Relaxed structures from a DFT study of Te on Si's site at the single Shockley stacking fault (3,1) on (0001) in SiC (P63mc); 4H polytype

They can include metastable forms, forms that only their symmetry keeps from distorting, and reference structures, such as a clean host or a free molecule. Many lattices were held, and may come from another functional. Learned potentials proposed many of the starting structures, and made any amorphous part.

A periodic cell with the fault and a point defect at one site (144 C, 143 Si and 1 Te atoms), relaxed in r2SCAN:
288
Lattice="9.2277 -5.3276 0 0 10.6552 0 -1.538 -0.8879 30.2142" pbc="T T T"
C 1.595 2.936 1.746
C 9.021 5.145 1.747
C 7.688 -2.661 1.868
C 4.605 -2.638 1.891
C 3.061 0.01 1.896
C 6.127 -0.003 1.891
C 7.651 2.633 1.886
C 4.609 2.675 1.883
C 6.114 5.338 1.887
C -0.027 5.357 1.887
C 3.084 5.378 1.887
C 1.526 7.992 1.883
Si 7.656 -4.438 2.515
Si 3.056 -1.776 2.53
Si 6.149 -1.773 2.514
Si 4.605 0.907 2.53
Si 7.662 0.881 2.518
Si -0.017 3.582 2.515
Si 3.122 3.623 2.506
Si 6.145 3.559 2.515
Si 1.529 6.22 2.515
Si 4.607 6.245 2.518
Si -0.038 8.806 2.506
Te 1.255 1.053 2.644
C 7.7 -4.458 4.411
C 3.089 -1.79 4.417
C 6.166 -1.783 4.407
C 4.634 0.885 4.417
C 7.698 0.882 4.407
C 3.087 3.543 4.406
C 6.161 3.547 4.407
C 0.022 3.554 4.411
C 1.548 6.212 4.407
C 4.625 6.214 4.407
C 0.014 8.876 4.406
C 1.633 0.834 4.708
Si 6.164 -3.561 5.044
Si 4.626 -0.894 5.047
Si 7.705 -0.892 5.044
Si 6.17 1.772 5.043
Si 1.551 4.439 5.047
Si 4.628 4.44 5.042
Si 7.698 4.431 5.047
Si 0.008 7.092 5.042
Si 3.09 7.091 5.043
Si 1.568 -0.949 5.117
Si 0.003 1.775 5.059
Si 3.145 1.782 5.117
C 6.164 -3.557 6.938
C 4.622 -0.892 6.943
C 7.7 -0.896 6.938
C 6.167 1.77 6.938
C 1.553 4.431 6.943
C 4.629 4.438 6.938
C 7.705 4.432 6.943
C 0.009 7.092 6.938
C 3.089 7.093 6.939
C 1.545 -0.925 6.99
C 0.004 1.774 6.959
C 3.112 1.789 6.989
Si 7.7 -4.445 7.57
Si 3.091 -1.792 7.582
Si 6.163 -1.782 7.563
Si 1.551 0.881 7.567
Si 4.636 0.883 7.582
Si 7.701 0.879 7.563
Si 0.01 3.546 7.57
Si 6.164 3.546 7.564
Si 3.094 3.559 7.584
Si 1.549 6.208 7.563
Si 4.628 6.211 7.563
Si 0.004 8.861 7.584
C 7.697 -4.446 9.455
C 3.09 -1.784 9.463
C 6.162 -1.782 9.451
C 1.548 0.882 9.456
C 4.629 0.88 9.462
C 7.699 0.882 9.451
C 0.01 3.55 9.455
C 6.16 3.546 9.451
C 3.086 3.555 9.464
C 1.547 6.212 9.451
C 4.624 6.211 9.451
C 0.002 8.87 9.464
Si 4.627 -2.67 10.086
Si 7.699 -2.669 10.082
Si 0.008 -0.005 10.084
Si 3.086 -0.005 10.085
Si 6.164 -0.008 10.086
Si 1.547 2.66 10.084
Si 4.623 2.66 10.085
Si 7.694 2.656 10.087
Si 0.009 5.324 10.083
Si 3.085 5.328 10.087
Si 6.16 5.322 10.083
Si 1.546 7.986 10.085
C 4.622 -2.668 11.977
C 7.696 -2.668 11.974
C 0.006 -0.004 11.975
C 3.083 -0.004 11.977
C 6.16 -0.005 11.977
C 1.545 2.661 11.975
C 4.62 2.66 11.976
C 7.694 2.659 11.977
C 0.007 5.325 11.975
C 3.082 5.327 11.977
C 6.157 5.323 11.975
C 1.544 7.988 11.976
Si 7.696 -4.443 12.596
Si 3.083 -1.78 12.597
Si 6.159 -1.78 12.598
Si 1.544 0.885 12.597
Si 4.621 0.884 12.597
Si 7.696 0.884 12.599
Si 0.006 3.548 12.596
Si 3.082 3.549 12.597
Si 6.157 3.548 12.598
Si 1.544 6.213 12.598
Si 4.621 6.212 12.599
Si 0.005 8.876 12.597
C 7.694 -4.442 14.482
C 3.08 -1.779 14.483
C 6.156 -1.778 14.484
C 1.542 0.886 14.483
C 4.619 0.885 14.483
C 7.694 0.885 14.484
C 0.004 3.55 14.482
C 3.081 3.55 14.483
C 6.156 3.549 14.484
C 1.542 6.213 14.484
C 4.619 6.213 14.484
C 0.004 8.877 14.483
Si 6.156 -3.554 15.107
Si 1.542 -0.89 15.106
Si 4.618 -0.89 15.107
Si 7.694 -0.89 15.107
Si 0.004 1.774 15.106
Si 3.08 1.774 15.106
Si 6.156 1.774 15.107
Si 1.542 4.437 15.106
Si 4.618 4.438 15.107
Si 7.694 4.438 15.106
Si 0.004 7.101 15.107
Si 3.08 7.101 15.107
C 6.154 -3.553 16.992
C 1.54 -0.889 16.991
C 4.616 -0.889 16.992
C 7.692 -0.889 16.992
C 0.002 1.775 16.992
C 3.078 1.775 16.991
C 6.154 1.775 16.992
C 1.54 4.439 16.992
C 4.616 4.439 16.992
C 7.692 4.439 16.992
C 0.002 7.102 16.992
C 3.078 7.103 16.992
Si 4.615 -2.665 17.62
Si 7.691 -2.665 17.62
Si 0.002 -0.001 17.62
Si 3.077 0 17.619
Si 6.153 -0.001 17.62
Si 1.54 2.663 17.62
Si 4.615 2.663 17.62
Si 7.692 2.663 17.62
Si 0.001 5.327 17.62
Si 3.078 5.327 17.62
Si 6.154 5.327 17.62
Si 1.539 7.991 17.62
C 4.612 -2.663 19.51
C 7.688 -2.663 19.511
C -0.002 0.001 19.51
C 3.074 0.001 19.51
C 6.15 0 19.51
C 1.536 2.664 19.51
C 4.612 2.664 19.51
C 7.688 2.664 19.51
C -0.002 5.328 19.51
C 3.074 5.328 19.51
C 6.15 5.328 19.511
C 1.536 7.992 19.51
Si 6.15 -3.551 20.137
Si 1.536 -0.887 20.137
Si 4.611 -0.887 20.136
Si 7.688 -0.887 20.137
Si -0.002 1.777 20.137
Si 3.074 1.776 20.137
Si 6.15 1.777 20.137
Si 1.536 4.44 20.137
Si 4.612 4.44 20.137
Si 7.688 4.44 20.137
Si -0.002 7.104 20.137
Si 3.073 7.104 20.137
C 6.146 -3.55 22.028
C 1.533 -0.886 22.028
C 4.609 -0.886 22.027
C 7.685 -0.886 22.028
C -0.005 1.778 22.028
C 3.071 1.777 22.027
C 6.147 1.778 22.027
C 1.533 4.441 22.027
C 4.609 4.441 22.028
C 7.685 4.441 22.028
C -0.004 7.106 22.028
C 3.071 7.106 22.027
Si 4.608 -2.661 22.649
Si 7.684 -2.661 22.65
Si -0.005 0.002 22.65
Si 6.146 0.002 22.648
Si 1.533 2.666 22.65
Si 4.609 2.665 22.649
Si 7.685 2.666 22.65
Si -0.004 5.33 22.649
Si 3.07 5.331 22.648
Si 6.146 5.33 22.65
Si 3.071 0.002 22.651
Si 1.533 7.994 22.651
C 4.605 -2.659 24.534
C 7.683 -2.66 24.535
C -0.007 0.003 24.535
C 3.069 0.003 24.537
C 6.143 0.004 24.532
C 1.533 2.667 24.535
C 4.608 2.666 24.532
C 7.684 2.665 24.535
C -0.005 5.331 24.533
C 3.068 5.333 24.532
C 6.144 5.331 24.535
C 1.532 7.995 24.537
Si 7.683 -4.436 25.162
Si 3.068 -1.772 25.167
Si 6.142 -1.771 25.161
Si 1.531 0.891 25.164
Si 4.606 0.892 25.166
Si 7.682 0.886 25.159
Si -0.006 3.556 25.162
Si 3.074 3.559 25.16
Si 6.145 3.554 25.161
Si 1.53 6.22 25.166
Si 4.605 6.221 25.161
Si -0.006 8.883 25.164
C 7.68 0.881 27.047
C 3.078 3.565 27.047
C 7.68 -4.433 27.054
C 3.066 -1.769 27.061
C 6.138 -1.769 27.051
C 1.53 0.893 27.058
C 4.604 0.894 27.061
C -0.005 3.557 27.052
C 6.146 3.555 27.052
C 1.528 6.222 27.061
C 4.602 6.225 27.051
C -0.008 8.885 27.058
Si 4.604 -2.657 27.68
Si 7.676 -2.653 27.667
Si -0.011 0.007 27.679
Si 3.066 0.006 27.685
Si 6.141 0.003 27.68
Si 1.545 2.677 27.659
Si 4.609 2.672 27.681
Si 7.682 2.653 27.659
Si -0.009 5.329 27.681
Si 3.068 5.337 27.68
Si 6.136 5.335 27.667
Si 1.529 7.999 27.685
C 7.67 -2.645 29.546
C 7.682 2.639 29.531
C 1.557 2.685 29.531
C 6.127 5.338 29.546
C 4.603 -2.656 29.568
C -0.026 0.017 29.581
C 3.061 0.007 29.577
C 6.135 0.002 29.569
C 4.608 2.673 29.572
C -0.01 5.33 29.572
C 3.067 5.343 29.569
C 1.526 8.004 29.577
Si 0.006 1.837 30.129
Si 7.641 4.407 30.129
Si 3.067 -3.539 30.206
Si 6.143 -3.545 30.189
Si 1.515 -0.873 30.201
Si 4.6 -0.885 30.206
Si 7.675 -0.877 30.205
Si 3.07 1.786 30.197
Si 6.14 1.774 30.2
Si 4.598 4.449 30.205
Si 1.534 4.453 30.2
Si -0.01 7.105 30.197

A periodic cell with the fault and a point defect at one site (144 C, 143 Si and 1 Te atoms), relaxed in r2SCAN:
288
Lattice="9.2277 -5.3276 0 0 10.6552 0 -1.538 -0.8879 30.2142" pbc="T T T"
Si 4.615 -2.659 0.001
Si 7.646 -2.592 0.023
Si 3.164 0.009 0.023
Si 7.658 2.589 0.022
Si 1.59 2.735 0.023
Si 4.622 2.668 0.001
Si 0.005 5.326 0.001
Si 6.071 5.337 0.022
Si 1.579 7.916 0.023
C 4.621 -2.663 1.899
C 7.692 -2.649 1.905
C 0.004 0.002 1.904
C 3.093 -0.002 1.905
C 6.156 0.002 1.897
C 1.545 2.679 1.905
C 4.616 2.665 1.899
C 7.685 2.657 1.905
C 0.005 5.333 1.899
C 3.08 5.33 1.898
C 6.144 5.326 1.905
C 1.553 7.985 1.905
Si 7.684 -4.432 2.51
Si 3.086 -1.777 2.528
Si 6.152 -1.769 2.529
Si 1.553 0.896 2.509
Si 4.625 0.892 2.529
Si 7.693 0.884 2.529
Si 0.005 3.561 2.528
Si 3.085 3.558 2.529
Si 6.15 3.551 2.528
Si 1.544 6.212 2.529
Si 4.612 6.22 2.528
Si 0.005 8.87 2.51
C 7.693 -4.438 4.402
C 3.081 -1.775 4.413
C 6.154 -1.773 4.414
C 1.542 0.89 4.401
C 4.62 0.891 4.414
C 7.693 0.888 4.414
C 0.004 3.555 4.413
C 3.081 3.555 4.414
C 6.154 3.553 4.413
C 1.542 6.215 4.414
C 4.616 6.218 4.414
C 0.003 8.881 4.402
Si 6.155 -3.55 5.04
Si 1.541 -0.886 5.035
Si 4.617 -0.885 5.045
Si 7.693 -0.887 5.044
Si 0.004 1.777 5.035
Si 3.08 1.778 5.04
Si 6.156 1.778 5.045
Si 1.542 4.441 5.044
Si 4.618 4.442 5.045
Si 7.693 4.441 5.036
Si 0.003 7.105 5.04
Si 3.079 7.105 5.045
C 6.154 -3.551 6.933
C 1.54 -0.886 6.929
C 4.616 -0.887 6.936
C 7.692 -0.887 6.935
C 0.002 1.776 6.929
C 3.077 1.777 6.932
C 6.154 1.777 6.936
C 1.54 4.441 6.935
C 4.616 4.441 6.936
C 7.692 4.441 6.93
C 0.002 7.105 6.933
C 3.078 7.105 6.935
Si 7.692 -4.439 7.555
Si 3.077 -1.774 7.557
Si 6.154 -1.775 7.558
Si 1.54 0.889 7.555
Si 4.616 0.889 7.558
Si 7.692 0.889 7.558
Si 0.002 3.552 7.557
Si 3.078 3.553 7.558
Si 6.154 3.553 7.557
Si 1.54 6.217 7.558
Si 4.616 6.217 7.558
Si 0.002 8.881 7.555
C 7.691 -4.439 9.442
C 3.076 -1.774 9.443
C 6.153 -1.775 9.444
C 1.539 0.889 9.442
C 4.615 0.889 9.444
C 7.691 0.889 9.444
C 0.001 3.552 9.443
C 3.077 3.553 9.444
C 6.154 3.553 9.443
C 1.539 6.217 9.444
C 4.615 6.217 9.444
C 0.001 8.881 9.442
Si 4.615 -2.662 10.074
Si 7.691 -2.663 10.074
Si 0.001 0.001 10.073
Si 3.077 0.001 10.074
Si 6.153 0.001 10.075
Si 1.539 2.665 10.074
Si 4.615 2.665 10.075
Si 7.692 2.666 10.074
Si 0.001 5.328 10.074
Si 3.077 5.329 10.074
Si 6.154 5.329 10.074
Si 1.539 7.993 10.074
C 4.614 -2.663 11.966
C 7.69 -2.663 11.966
C 0.001 0.001 11.966
C 3.076 0.001 11.966
C 6.152 0.001 11.967
C 1.538 2.665 11.966
C 4.615 2.665 11.967
C 7.691 2.665 11.966
C 0 5.329 11.966
C 3.076 5.329 11.967
C 6.153 5.329 11.966
C 1.538 7.993 11.967
Si 7.69 -4.439 12.59
Si 3.076 -1.775 12.59
Si 6.152 -1.775 12.59
Si 1.538 0.889 12.591
Si 4.614 0.889 12.591
Si 7.69 0.89 12.59
Si 0.001 3.553 12.59
Si 3.076 3.553 12.591
Si 6.153 3.553 12.59
Si 1.538 6.217 12.59
Si 4.615 6.217 12.59
Si 0 8.881 12.59
C 7.691 -4.439 14.477
C 3.076 -1.775 14.477
C 6.153 -1.775 14.477
C 1.539 0.889 14.478
C 4.614 0.889 14.477
C 7.69 0.889 14.477
C 0.001 3.553 14.477
C 3.076 3.553 14.477
C 6.153 3.553 14.477
C 1.538 6.217 14.477
C 4.615 6.217 14.477
C 0 8.881 14.477
Si 6.153 -3.551 15.103
Si 1.538 -0.887 15.103
Si 4.615 -0.887 15.103
Si 7.69 -0.887 15.103
Si 0.001 1.777 15.103
Si 3.076 1.777 15.103
Si 6.152 1.777 15.103
Si 1.538 4.441 15.103
Si 4.615 4.441 15.103
Si 7.69 4.441 15.103
Si 0 7.105 15.103
Si 3.077 7.104 15.102
C 6.153 -3.551 16.99
C 1.538 -0.887 16.989
C 4.615 -0.887 16.989
C 7.69 -0.887 16.989
C 0.001 1.777 16.989
C 3.077 1.777 16.99
C 6.153 1.777 16.989
C 1.539 4.441 16.989
C 4.615 4.441 16.989
C 7.691 4.441 16.99
C 0 7.105 16.99
C 3.076 7.105 16.989
Si 4.615 -2.663 17.619
Si 7.691 -2.663 17.62
Si 0.001 0.001 17.621
Si 3.076 0.001 17.619
Si 6.153 0.001 17.619
Si 1.538 2.665 17.62
Si 4.615 2.665 17.62
Si 7.69 2.665 17.621
Si 0.001 5.329 17.619
Si 3.077 5.329 17.619
Si 6.153 5.329 17.621
Si 1.539 7.993 17.62
C 4.616 -2.663 19.511
C 7.692 -2.663 19.512
C 0.001 0.001 19.512
C 3.077 0.001 19.51
C 6.154 0.002 19.511
C 1.539 2.665 19.511
C 4.616 2.665 19.512
C 7.691 2.666 19.513
C 0.001 5.33 19.511
C 3.078 5.329 19.51
C 6.154 5.329 19.512
C 1.539 7.993 19.512
Si 6.153 -3.551 20.141
Si 1.539 -0.886 20.141
Si 4.615 -0.887 20.138
Si 7.691 -0.887 20.14
Si 0.002 1.777 20.142
Si 3.078 1.777 20.139
Si 6.154 1.777 20.142
Si 1.54 4.441 20.138
Si 4.616 4.441 20.142
Si 7.692 4.441 20.144
Si 0.001 7.105 20.142
Si 3.077 7.105 20.14
C 6.153 -3.551 22.034
C 1.539 -0.886 22.034
C 4.615 -0.887 22.028
C 7.692 -0.887 22.031
C 0.002 1.776 22.034
C 3.077 1.777 22.03
C 6.154 1.777 22.034
C 1.54 4.441 22.028
C 4.616 4.441 22.034
C 7.691 4.441 22.037
C 0.001 7.105 22.034
C 3.078 7.105 22.031
Si 4.615 -2.661 22.655
Si 7.692 -2.662 22.656
Si 0.002 0.001 22.662
Si 3.079 0.001 22.655
Si 6.153 0 22.655
Si 1.54 2.667 22.655
Si 4.615 2.665 22.656
Si 7.691 2.665 22.662
Si 0.002 5.328 22.655
Si 3.076 5.329 22.655
Si 6.153 5.329 22.662
Si 1.54 7.993 22.656
C 4.615 -2.659 24.54
C 7.692 -2.661 24.541
C 3.082 0.002 24.54
C 6.153 -0.001 24.54
C 1.542 2.669 24.54
C 4.616 2.665 24.541
C 0.004 5.327 24.54
C 3.075 5.329 24.54
C 1.542 7.993 24.541
C 0.004 0.002 24.552
C 7.692 2.664 24.551
C 6.153 5.33 24.551
Si 7.692 -4.432 25.18
Si 3.077 -1.773 25.174
Si 6.154 -1.776 25.173
Si 1.549 0.895 25.17
Si 4.619 0.89 25.173
Si 7.692 0.88 25.17
Si 0.003 3.552 25.174
Si 3.08 3.555 25.173
Si 6.15 3.551 25.18
Si 1.539 6.218 25.173
Si 4.608 6.222 25.17
Si 0.007 8.878 25.18
C 7.693 -4.424 27.077
C 3.076 -1.769 27.069
C 6.153 -1.779 27.069
C 1.559 0.9 27.054
C 4.623 0.89 27.068
C 7.694 0.87 27.054
C 0.006 3.549 27.069
C 6.143 3.547 27.078
C 3.083 3.559 27.068
C 1.536 6.218 27.069
C 4.6 6.228 27.054
C 0.016 8.874 27.077
Si 4.61 -2.657 27.69
Si 7.693 -2.658 27.695
Si 0.017 0.01 27.676
Si 3.088 0.006 27.689
Si 6.155 -0.007 27.689
Si 1.549 2.671 27.689
Si 4.614 2.664 27.695
Si 7.694 2.65 27.677
Si 0.004 5.321 27.69
Si 3.072 5.334 27.689
Si 6.142 5.338 27.677
Si 1.545 7.991 27.695
C 7.694 -2.672 29.592
C 4.586 -2.63 29.58
C 3.122 0.014 29.579
C 6.145 -0.041 29.579
C 0.263 0.151 29.575
C 7.695 2.365 29.575
C 1.573 2.696 29.579
C 4.628 2.672 29.592
C 0.016 5.286 29.58
C 3.037 5.342 29.579
C 5.896 5.481 29.576
C 1.533 7.999 29.592
Te 7.693 4.441 29.851
Si 4.617 -0.886 30.21
Si 1.542 4.441 30.21

A periodic cell with the fault and a point defect at one site (144 C, 143 Si and 1 Te atoms), relaxed in r2SCAN:
288
Lattice="9.2277 -5.3276 0 0 10.6552 0 -1.538 -0.8879 30.2142" pbc="T T T"
Si 4.614 -2.665 -0.001
Si 3.071 -0.007 0.009
Si 6.134 0.015 -0.001
Si 1.53 2.66 0.009
Si 0.001 5.326 -0.001
Si 3.081 5.303 -0.002
Te 8.915 5.145 0.102
C 4.623 -2.656 1.899
C 7.699 -2.654 1.891
C 3.09 0.008 1.909
C 6.163 0.011 1.899
C 1.552 2.671 1.909
C 4.631 2.673 1.893
C 7.719 2.67 1.899
C 0.012 5.332 1.898
C 3.091 5.332 1.899
C 6.172 5.349 1.899
C 1.551 7.995 1.891
C 0.062 0.035 2.16
Si 3.088 -1.769 2.527
Si 6.158 -1.765 2.524
Si 4.632 0.9 2.526
Si 7.705 0.891 2.526
Si 0.012 3.559 2.526
Si 3.095 3.562 2.526
Si 6.173 3.564 2.515
Si 1.551 6.216 2.524
Si 4.625 6.227 2.526
Si 7.68 -4.405 2.595
Si 1.605 0.927 2.597
Si 0.025 8.853 2.595
C 3.088 -1.768 4.417
C 6.163 -1.767 4.416
C 4.631 0.9 4.418
C 7.705 0.893 4.418
C 0.013 3.558 4.417
C 3.094 3.561 4.417
C 6.17 3.562 4.41
C 1.551 6.221 4.415
C 4.626 6.227 4.418
C 7.694 -4.42 4.459
C 1.577 0.91 4.469
C 0.019 8.873 4.459
Si 4.627 -0.877 5.047
Si 7.701 -0.882 5.048
Si 6.169 1.785 5.045
Si 1.554 4.445 5.047
Si 4.63 4.451 5.046
Si 3.087 7.111 5.049
Si 6.154 -3.536 5.066
Si 1.56 -0.878 5.067
Si 0.02 1.79 5.067
Si 3.107 1.794 5.073
Si 7.7 4.446 5.062
Si 0.015 7.097 5.065
C 4.624 -0.879 6.942
C 7.7 -0.883 6.942
C 6.165 1.783 6.94
C 1.55 4.445 6.942
C 4.627 4.448 6.94
C 7.7 4.446 6.95
C 3.085 7.11 6.942
C 6.158 -3.541 6.952
C 1.551 -0.881 6.953
C 0.013 1.784 6.953
C 3.097 1.788 6.958
C 0.011 7.103 6.952
Si 7.699 -4.432 7.57
Si 3.088 -1.77 7.569
Si 6.161 -1.767 7.569
Si 1.553 0.896 7.571
Si 4.629 0.895 7.57
Si 7.699 0.891 7.568
Si 0.011 3.559 7.568
Si 3.09 3.561 7.57
Si 6.161 3.557 7.567
Si 1.55 6.219 7.569
Si 4.622 6.222 7.568
Si 0.011 8.883 7.57
C 7.697 -4.435 9.453
C 3.085 -1.772 9.453
C 6.159 -1.77 9.453
C 1.547 0.893 9.455
C 4.624 0.891 9.454
C 7.696 0.891 9.453
C 0.008 3.557 9.453
C 3.084 3.558 9.454
C 6.159 3.556 9.452
C 1.546 6.219 9.453
C 4.62 6.22 9.452
C 0.007 8.883 9.453
Si 4.621 -2.66 10.082
Si 7.697 -2.659 10.082
Si 0.007 0.004 10.082
Si 3.084 0.004 10.082
Si 6.159 0.004 10.084
Si 1.545 2.669 10.082
Si 4.621 2.668 10.082
Si 7.696 2.667 10.081
Si 0.007 5.332 10.082
Si 3.083 5.332 10.084
Si 6.158 5.332 10.081
Si 1.546 7.995 10.082
C 4.619 -2.662 11.973
C 7.694 -2.662 11.972
C 0.005 0.002 11.972
C 3.081 0.002 11.973
C 6.157 0.002 11.974
C 1.542 2.666 11.973
C 4.618 2.666 11.973
C 7.694 2.666 11.972
C 0.005 5.33 11.973
C 3.081 5.33 11.974
C 6.156 5.33 11.972
C 1.543 7.994 11.972
Si 7.694 -4.438 12.594
Si 3.08 -1.774 12.595
Si 6.156 -1.774 12.595
Si 1.542 0.89 12.595
Si 4.618 0.89 12.595
Si 7.694 0.89 12.595
Si 0.004 3.554 12.595
Si 3.08 3.554 12.595
Si 6.156 3.554 12.595
Si 1.542 6.218 12.595
Si 4.618 6.217 12.595
Si 0.004 8.881 12.595
C 7.692 -4.44 14.479
C 3.078 -1.776 14.48
C 6.154 -1.776 14.48
C 1.54 0.888 14.48
C 4.616 0.888 14.48
C 7.692 0.888 14.48
C 0.002 3.552 14.48
C 3.078 3.552 14.48
C 6.154 3.552 14.48
C 1.54 6.216 14.48
C 4.616 6.216 14.48
C 0.002 8.879 14.48
Si 6.153 -3.552 15.104
Si 1.54 -0.888 15.103
Si 4.616 -0.888 15.104
Si 7.691 -0.888 15.104
Si 0.002 1.775 15.103
Si 3.078 1.776 15.104
Si 6.154 1.776 15.104
Si 1.539 4.44 15.103
Si 4.616 4.44 15.103
Si 7.691 4.44 15.103
Si 0.002 7.103 15.104
Si 3.077 7.103 15.103
C 6.151 -3.554 16.989
C 1.537 -0.89 16.988
C 4.613 -0.89 16.988
C 7.689 -0.89 16.988
C -0.001 1.774 16.988
C 3.076 1.774 16.988
C 6.151 1.774 16.989
C 1.537 4.438 16.988
C 4.614 4.438 16.988
C 7.689 4.438 16.989
C 0 7.102 16.989
C 3.075 7.102 16.988
Si 4.613 -2.666 17.616
Si 7.689 -2.666 17.617
Si -0.001 -0.002 17.617
Si 3.075 -0.002 17.617
Si 6.151 -0.002 17.617
Si 1.537 2.661 17.616
Si 4.613 2.662 17.617
Si 7.689 2.662 17.617
Si -0.001 5.325 17.617
Si 3.075 5.325 17.616
Si 6.151 5.325 17.618
Si 1.537 7.989 17.617
C 4.609 -2.668 19.506
C 7.686 -2.668 19.507
C -0.004 -0.004 19.507
C 3.071 -0.004 19.506
C 6.147 -0.004 19.506
C 1.534 2.659 19.506
C 4.61 2.659 19.507
C 7.685 2.659 19.507
C -0.004 5.323 19.506
C 3.072 5.323 19.506
C 6.148 5.323 19.507
C 1.534 7.987 19.507
Si 6.147 -3.556 20.134
Si 1.533 -0.893 20.135
Si 4.608 -0.892 20.132
Si 7.685 -0.893 20.134
Si -0.004 1.771 20.135
Si 3.071 1.771 20.135
Si 6.147 1.771 20.135
Si 1.533 4.434 20.132
Si 4.609 4.435 20.135
Si 7.685 4.435 20.135
Si -0.005 7.099 20.135
Si 3.071 7.098 20.134
C 6.144 -3.557 22.025
C 1.531 -0.895 22.025
C 4.603 -0.894 22.021
C 7.682 -0.894 22.023
C -0.007 1.77 22.025
C 3.069 1.77 22.027
C 6.144 1.77 22.026
C 1.53 4.43 22.02
C 4.606 4.433 22.026
C 7.682 4.433 22.026
C -0.007 7.097 22.025
C 3.069 7.097 22.023
Si 4.605 -2.667 22.645
Si 7.682 -2.669 22.648
Si -0.007 -0.006 22.646
Si 6.14 -0.009 22.643
Si 7.682 2.656 22.649
Si -0.006 5.319 22.644
Si 3.064 5.319 22.644
Si 6.144 5.322 22.648
Si 1.532 7.984 22.648
Si 3.068 -0.006 22.65
Si 1.53 2.657 22.65
Si 4.606 2.657 22.651
C 4.602 -2.665 24.527
C 7.682 -2.668 24.533
C -0.007 -0.006 24.53
C 3.066 -0.006 24.537
C 6.136 -0.013 24.525
C 1.53 2.655 24.537
C 4.605 2.657 24.538
C 7.682 2.652 24.535
C -0.005 5.315 24.527
C 3.058 5.318 24.525
C 6.14 5.324 24.534
C 1.531 7.984 24.533
Si 7.678 0.862 25.144
Si 4.587 6.215 25.144
Si 7.685 -4.443 25.156
Si 3.066 -1.78 25.168
Si 6.141 -1.786 25.165
Si 1.529 0.881 25.169
Si 4.605 0.879 25.168
Si -0.007 3.543 25.168
Si 3.066 3.546 25.168
Si 6.143 3.545 25.163
Si 1.525 6.208 25.165
Si -0.004 8.874 25.156
C 7.685 -4.439 27.046
C 7.676 0.841 27.019
C 4.568 6.225 27.019
C 0 8.873 27.046
C 3.063 -1.776 27.062
C 6.139 -1.789 27.061
C 1.525 0.879 27.067
C 4.606 0.88 27.063
C -0.005 3.539 27.062
C 3.066 3.547 27.062
C 6.152 3.551 27.064
C 1.522 6.209 27.062
Si 7.708 2.61 27.603
Si 6.116 5.369 27.604
Si 4.596 -2.665 27.685
Si 7.681 -2.669 27.688
Si -0.018 -0.012 27.681
Si 3.065 -0.003 27.693
Si 6.14 -0.015 27.687
Si 1.531 2.653 27.692
Si 4.606 2.658 27.683
Si -0.009 5.311 27.685
Si 3.058 5.323 27.687
Si 1.53 7.985 27.689
C 5.974 -5.12 29.427
C -1.446 7.731 29.427
C 7.692 -2.657 29.582
C 4.578 -2.625 29.58
C 0.002 0 29.576
C 3.061 0.005 29.584
C 6.14 -0.018 29.58
C 1.535 2.646 29.584
C 4.609 2.66 29.562
C 0.017 5.276 29.58
C 3.055 5.325 29.58
C 1.546 7.988 29.583
Si 6.121 -3.466 30.195
Si 3.075 1.774 30.205
Si 6.152 1.769 30.207
Si 4.61 4.442 30.207
Si 0.06 7.032 30.195
